Relaxed crystal structures

CsBaTa2O6F (P4/mmm), relaxed in r2SCAN:
{"group": "P4/mmm", "cell": {"a": 3.879, "c": 11.905}, "sites": [["Ba", "1a", 0, 0, 0], ["Cs", "1b", 0, 0, 0.5], ["Ta", "2h", 0.5, 0.5, 0.2139], ["F", "1c", 0.5, 0.5, 0], ["O", "2h", 0.5, 0.5, 0.3626], ["O", "4i", 0, 0.5, 0.1738]]}

Rb3Ta5O14 (P-62m), relaxed in r2SCAN:
{"group": "P-62m", "cell": {"a": 9.788, "c": 3.934}, "sites": [["Rb", "3g", 0.6207, 0, 0.5], ["Ta", "3f", 0.2217, 0, 0], ["Ta", "2c", "1/3", "2/3", 0], ["O", "3f", 0.8362, 0, 0], ["O", "3g", 0.234, 0, 0.5], ["O", "6j", 0.4536, 0.1723, 0], ["O", "2d", "1/3", "2/3", 0.5]]}

Cs2Ac2Ta3NbO14 (P4mm), relaxed in r2SCAN:
{"group": "P4mm", "cell": {"a": 3.92, "c": 22.975}, "sites": [["Ac", "1a", 0, 0, 0], ["Ac", "1a", 0, 0, 0.5004], ["Cs", "1a", 0, 0, 0.2518], ["Cs", "1a", 0, 0, 0.7512], ["Ta", "1b", 0.5, 0.5, 0.1015], ["Ta", "1b", 0.5, 0.5, 0.8986], ["Ta", "1b", 0.5, 0.5, 0.399], ["Nb", "1b", 0.5, 0.5, 0.6023], ["O", "1b", 0.5, 0.5, -0.0005], ["O", "1b", 0.5, 0.5, 0.4996], ["O", "1b", 0.5, 0.5, 0.1788], ["O", "1b", 0.5, 0.5, 0.8209], ["O", "1b", 0.5, 0.5, 0.3213], ["O", "1b", 0.5, 0.5, 0.6791], ["O", "2c", 0.5, 0, 0.0836], ["O", "2c", 0.5, 0, 0.9158], ["O", "2c", 0.5, 0, 0.4163], ["O", "2c", 0.5, 0, 0.5842]]}

Cs5Ac5Ta6Nb4O35 (P4), relaxed in r2SCAN:
{"group": "P4", "cell": {"a": 8.769, "c": 11.484}, "sites": [["Ac", "1b", 0.5, 0.5, 0], ["Ac", "4d", 0.1002, 0.3006, 0], ["Cs", "1b", 0.5, 0.5, 0.5062], ["Cs", "4d", 0.0988, 0.2991, 0.504], ["Ta", "1a", 0, 0, 0.7975], ["Ta", "4d", 0.3998, 0.1999, 0.7973], ["Ta", "1a", 0, 0, 0.2025], ["Nb", "4d", 0.3999, 0.2001, 0.204], ["O", "1a", 0, 0, -0.0003], ["O", "4d", 0.4001, 0.1998, 0.9976], ["O", "1a", 0, 0, 0.3579], ["O", "4d", 0.4002, 0.2008, 0.3572], ["O", "1a", 0, 0, 0.6421], ["O", "4d", 0.3992, 0.1998, 0.6416], ["O", "4d", 0.1998, 0.1, 0.1675], ["O", "4d", 0.5999, 0.3, 0.167], ["O", "2c", 0, 0.5, 0.1675], ["O", "4d", 0.1998, 0.1, 0.8318], ["O", "4d", 0.5999, 0.3, 0.831], ["O", "2c", 0, 0.5, 0.8309]]}
